Relaxed structures from a DFT study of Cu substituting for Ni at the Σ5 (310)[001] symmetric tilt grain boundary in CsCl-type NiAl

They can include metastable forms and reference structures, such as a clean host or a free molecule. Learned potentials proposed many of the starting structures, and made any amorphous part.

A slab (Al84CuNi83, net moment 1.6 μB), relaxed in r2SCAN with the first 24 atoms held:
168
Lattice="8.5913 0 0 0 9.056 0 0 0 38.56" pbc="T T F"
Al 1.433 8.987 15.665
Al 4.297 8.987 15.665
Al 7.16 8.987 15.665
Al 1.433 2.622 16.239
Al 4.297 2.622 16.239
Al 7.16 2.622 16.239
Ni 0.001 7.125 16.329
Ni 2.865 7.125 16.329
Ni 5.728 7.125 16.329
Ni 0.001 0.925 17.533
Ni 2.865 0.925 17.533
Ni 5.728 0.925 17.533
Al 1.433 5.325 17.505
Al 4.297 5.325 17.505
Al 7.16 5.325 17.505
Ni 0.001 7.131 18.692
Ni 2.865 7.131 18.692
Ni 5.728 7.131 18.692
Al 1.433 2.632 18.786
Al 4.297 2.632 18.786
Al 7.16 2.632 18.786
Al 1.433 8.985 19.389
Al 4.297 8.985 19.389
Al 7.16 8.985 19.389
Cu 0.001 4.64 6.493
Al 1.439 8.829 6.5
Al 4.298 8.823 6.497
Al 7.157 8.829 6.5
Ni 2.845 4.575 6.637
Ni 5.75 4.574 6.637
Al 4.298 2.733 7.25
Al 1.442 2.718 7.258
Al 7.154 2.717 7.257
Ni 0.002 7.135 7.393
Ni 2.865 7.134 7.396
Ni 5.731 7.134 7.396
Ni 0.002 0.887 8.114
Ni 2.875 0.872 8.129
Ni 5.72 0.872 8.129
Al 1.435 5.373 8.343
Al 4.298 5.37 8.329
Al 7.16 5.373 8.343
Ni 0.002 3.507 9.241
Ni 2.856 3.51 9.208
Ni 5.74 3.51 9.207
Al 1.434 8.079 9.165
Al 4.298 8.077 9.165
Al 7.162 8.079 9.165
Al 1.435 1.689 10.02
Al 4.298 1.697 10.018
Al 7.161 1.689 10.02
Ni 0.002 6.277 10.139
Ni 2.871 6.285 10.15
Ni 5.724 6.285 10.15
Al 1.437 4.44 10.993
Al 4.298 4.436 10.983
Al 7.158 4.44 10.993
Ni 0.002 8.957 10.99
Ni 2.866 8.957 10.994
Ni 5.729 8.957 10.994
Ni 0.002 2.599 11.848
Ni 2.865 2.599 11.843
Ni 5.73 2.599 11.843
Al 1.432 7.179 11.933
Al 4.297 7.181 11.938
Al 7.163 7.179 11.933
Al 1.433 0.802 12.776
Al 4.297 0.805 12.776
Al 7.161 0.803 12.776
Ni 0.002 5.357 12.796
Ni 2.867 5.355 12.797
Ni 5.727 5.355 12.797
Al 1.435 3.541 13.665
Al 4.297 3.539 13.663
Al 7.16 3.541 13.665
Ni 0.002 8.094 13.777
Ni 2.865 8.096 13.777
Ni 5.73 8.096 13.777
Ni 0.001 1.696 14.526
Ni 2.866 1.692 14.533
Ni 5.729 1.692 14.532
Al 1.433 6.258 14.605
Al 4.297 6.259 14.606
Al 7.161 6.258 14.605
Ni 0.001 4.486 15.506
Ni 2.865 4.486 15.505
Ni 5.729 4.486 15.505
Ni 0.002 4.506 19.499
Ni 2.866 4.506 19.499
Ni 5.729 4.506 19.499
Al 1.433 6.27 20.427
Al 4.297 6.27 20.427
Al 7.161 6.27 20.427
Ni 0.001 1.698 20.488
Ni 2.865 1.698 20.487
Ni 5.729 1.698 20.488
Al 1.434 3.563 21.345
Al 4.297 3.562 21.346
Al 7.161 3.563 21.346
Ni 0.002 8.091 21.274
Ni 2.865 8.091 21.275
Ni 5.729 8.09 21.275
Ni 0.002 5.371 22.235
Ni 2.866 5.371 22.235
Ni 5.73 5.371 22.235
Al 1.433 0.814 22.254
Al 4.297 0.814 22.254
Al 7.161 0.814 22.254
Ni 0.003 2.644 23.149
Ni 2.866 2.644 23.149
Ni 5.73 2.644 23.149
Al 1.434 7.18 23.131
Al 4.298 7.18 23.131
Al 7.162 7.18 23.131
Al 1.434 4.463 24.048
Al 4.298 4.463 24.048
Al 7.162 4.463 24.048
Ni 0.003 8.975 24.059
Ni 2.866 8.975 24.059
Ni 5.73 8.975 24.059
Al 1.435 1.743 24.945
Al 4.299 1.743 24.945
Al 7.162 1.743 24.945
Ni 0.003 6.265 24.961
Ni 2.867 6.265 24.962
Ni 5.73 6.265 24.961
Ni 0.003 3.556 25.851
Ni 2.867 3.556 25.851
Ni 5.731 3.556 25.851
Al 1.435 8.072 25.861
Al 4.299 8.072 25.861
Al 7.163 8.072 25.861
Ni 0.003 0.859 26.746
Ni 2.867 0.859 26.746
Ni 5.731 0.859 26.746
Al 1.435 5.347 26.796
Al 4.299 5.347 26.796
Al 7.163 5.347 26.796
Al 1.436 2.677 27.666
Al 4.3 2.677 27.666
Al 7.163 2.677 27.666
Ni 0.004 7.143 27.661
Ni 2.868 7.143 27.661
Ni 5.731 7.143 27.661
Al 1.436 8.982 28.52
Al 4.3 8.982 28.52
Al 7.163 8.982 28.52
Ni 0.004 4.466 28.676
Ni 2.868 4.466 28.676
Ni 5.731 4.466 28.676
Ni 0.004 1.724 29.398
Ni 2.867 1.724 29.398
Ni 5.731 1.724 29.398
Al 1.436 6.288 29.569
Al 4.3 6.288 29.569
Al 7.163 6.288 29.569
Ni 0.004 8.128 30.229
Ni 2.868 8.128 30.229
Ni 5.731 8.128 30.229
Al 1.436 3.506 30.442
Al 4.3 3.506 30.442
Al 7.163 3.506 30.442
Al 1.436 0.706 31.291
Al 4.3 0.706 31.291
Al 7.164 0.706 31.291
Ni 0.004 2.457 32.029
Ni 2.868 2.457 32.029
Ni 5.732 2.457 32.029

A slab (Al84CuNi83), relaxed in r2SCAN with the first 24 atoms held:
168
Lattice="8.5913 0 0 0 9.056 0 0 0 38.56" pbc="T T F"
Al 1.433 8.987 15.665
Al 4.297 8.987 15.665
Al 7.16 8.987 15.665
Al 1.433 2.622 16.239
Al 4.297 2.622 16.239
Al 7.16 2.622 16.239
Ni 0.001 7.125 16.329
Ni 2.865 7.125 16.329
Ni 5.728 7.125 16.329
Ni 0.001 0.925 17.533
Ni 2.865 0.925 17.533
Ni 5.728 0.925 17.533
Al 1.433 5.325 17.505
Al 4.297 5.325 17.505
Al 7.16 5.325 17.505
Ni 0.001 7.131 18.692
Ni 2.865 7.131 18.692
Ni 5.728 7.131 18.692
Al 1.433 2.632 18.786
Al 4.297 2.632 18.786
Al 7.16 2.632 18.786
Al 1.433 8.985 19.389
Al 4.297 8.985 19.389
Al 7.16 8.985 19.389
Cu 2.866 1.796 5.665
Al 1.466 8.903 6.44
Al 4.267 8.902 6.44
Al 7.161 8.832 6.515
Ni 2.866 4.396 6.581
Ni 5.769 4.556 6.627
Ni 8.553 4.556 6.627
Al 1.355 2.701 7.311
Al 4.377 2.702 7.311
Al 7.161 2.7 7.291
Ni 0.038 7.165 7.375
Ni 2.866 7.151 7.403
Ni 5.695 7.165 7.375
Ni 5.742 0.842 8.18
Ni 8.58 0.841 8.181
Ni 2.867 0.841 8.294
Al 1.45 5.357 8.28
Al 4.281 5.357 8.28
Al 7.162 5.399 8.313
Ni 2.866 3.494 9.208
Ni 5.743 3.525 9.224
Ni 8.58 3.524 9.224
Al 1.436 8.064 9.157
Al 4.297 8.064 9.157
Al 7.162 8.054 9.166
Al 7.162 1.697 10.043
Al 1.417 1.704 10.053
Al 4.315 1.704 10.053
Ni 0.016 6.27 10.13
Ni 2.866 6.261 10.136
Ni 5.716 6.27 10.13
Al 1.435 4.438 10.984
Al 4.297 4.438 10.984
Al 7.161 4.448 10.994
Ni 8.59 8.95 10.986
Ni 2.866 8.96 10.987
Ni 5.733 8.95 10.986
Ni 2.866 2.612 11.853
Ni 5.734 2.609 11.861
Ni 8.589 2.609 11.861
Al 1.433 7.177 11.927
Al 4.298 7.177 11.927
Al 7.161 7.173 11.925
Al 1.43 0.806 12.777
Al 4.3 0.806 12.777
Al 7.161 0.801 12.777
Ni 0.005 5.358 12.796
Ni 2.865 5.358 12.789
Ni 5.726 5.358 12.796
Al 1.434 3.543 13.669
Al 4.297 3.543 13.669
Al 7.161 3.545 13.673
Ni 0.001 8.093 13.773
Ni 2.866 8.098 13.76
Ni 5.731 8.093 13.772
Ni 0.001 1.692 14.534
Ni 2.865 1.692 14.535
Ni 5.729 1.692 14.534
Al 1.435 6.262 14.603
Al 4.295 6.261 14.603
Al 7.161 6.26 14.604
Ni 0.002 4.49 15.51
Ni 2.865 4.489 15.508
Ni 5.728 4.49 15.509
Ni 0.002 4.507 19.498
Ni 2.865 4.508 19.498
Ni 5.729 4.507 19.498
Al 1.433 6.272 20.427
Al 4.297 6.272 20.427
Al 7.161 6.27 20.426
Ni 2.865 1.7 20.489
Ni 5.73 1.699 20.489
Ni 8.59 1.699 20.489
Al 1.433 3.563 21.343
Al 4.298 3.563 21.343
Al 7.161 3.564 21.344
Ni 0 8.09 21.276
Ni 2.865 8.092 21.282
Ni 5.731 8.09 21.276
Ni 0.002 5.373 22.235
Ni 2.866 5.37 22.23
Ni 5.73 5.372 22.235
Al 1.43 0.813 22.253
Al 4.301 0.814 22.253
Al 7.161 0.813 22.256
Ni 0 2.647 23.148
Ni 2.866 2.642 23.142
Ni 5.732 2.647 23.148
Al 1.435 7.179 23.132
Al 4.298 7.179 23.132
Al 7.162 7.178 23.133
Al 1.436 4.463 24.043
Al 4.296 4.463 24.043
Al 7.162 4.466 24.049
Ni 0 8.971 24.062
Ni 2.867 8.974 24.055
Ni 5.733 8.971 24.062
Al 1.43 1.741 24.938
Al 4.303 1.742 24.938
Al 7.162 1.745 24.946
Ni 0.01 6.263 24.963
Ni 2.867 6.257 24.965
Ni 5.723 6.263 24.963
Ni 2.867 3.543 25.834
Ni 0.012 3.563 25.845
Ni 5.721 3.563 25.845
Al 1.44 8.069 25.862
Al 4.295 8.069 25.862
Al 7.163 8.066 25.867
Ni 0.005 0.856 26.742
Ni 2.867 0.863 26.72
Ni 5.729 0.856 26.741
Al 1.457 5.34 26.81
Al 4.277 5.339 26.81
Al 7.163 5.354 26.788
Al 7.163 2.684 27.646
Al 1.443 2.678 27.668
Al 4.293 2.678 27.668
Ni 0.024 7.135 27.662
Ni 5.711 7.134 27.661
Ni 2.868 7.151 27.68
Al 1.445 8.996 28.514
Al 4.291 8.996 28.514
Al 7.163 8.966 28.514
Ni 0.015 4.48 28.646
Ni 5.721 4.48 28.646
Ni 2.868 4.44 28.798
Ni 2.867 1.745 29.434
Ni 5.756 1.723 29.381
Ni 8.571 1.723 29.381
Al 7.163 6.303 29.549
Al 1.452 6.291 29.598
Al 4.283 6.291 29.598
Ni 0.031 8.121 30.217
Ni 5.705 8.121 30.217
Ni 2.868 8.197 30.275
Al 7.163 3.567 30.38
Al 1.395 3.455 30.465
Al 4.34 3.455 30.465
Al 7.164 0.615 31.292
Al 1.409 0.789 31.261
Al 4.326 0.789 31.261
Ni 5.891 2.446 31.982
Ni 8.435 2.446 31.982
